Relaxed crystal structures

Mn6Si5 (Ibam), relaxed in r2SCAN:
{"group": "Ibam", "cell": {"a": 15.607, "b": 7.22, "c": 4.813}, "sites": [["Mn", "8j", 0.1446, 0.1061, 0], ["Mn", "8j", 0.4333, 0.2469, 0], ["Mn", "8f", 0.3105, 0, 0.25], ["Si", "8j", 0.2844, 0.2939, 0], ["Si", "8j", 0.0655, 0.4076, 0], ["Si", "4a", 0, 0, 0.25]]}

ScMn9Si6 (Amm2), relaxed in r2SCAN:
{"group": "Amm2", "cell": {"a": 4.849, "b": 12.53, "c": 6.882}, "sites": [["Sc", "2a", 0, 0, 0.245], ["Mn", "4d", 0, 0.1265, 0.9029], ["Mn", "2b", 0.5, 0, 0.8122], ["Mn", "4e", 0.5, 0.129, 0.1599], ["Mn", "8f", 0.2509, 0.3364, 0.0283], ["Si", "2a", 0, 0, 0.6374], ["Si", "4d", 0, 0.2933, 0.7267], ["Si", "2b", 0.5, 0, 0.4389], ["Si", "4e", 0.5, 0.3018, 0.333]]}
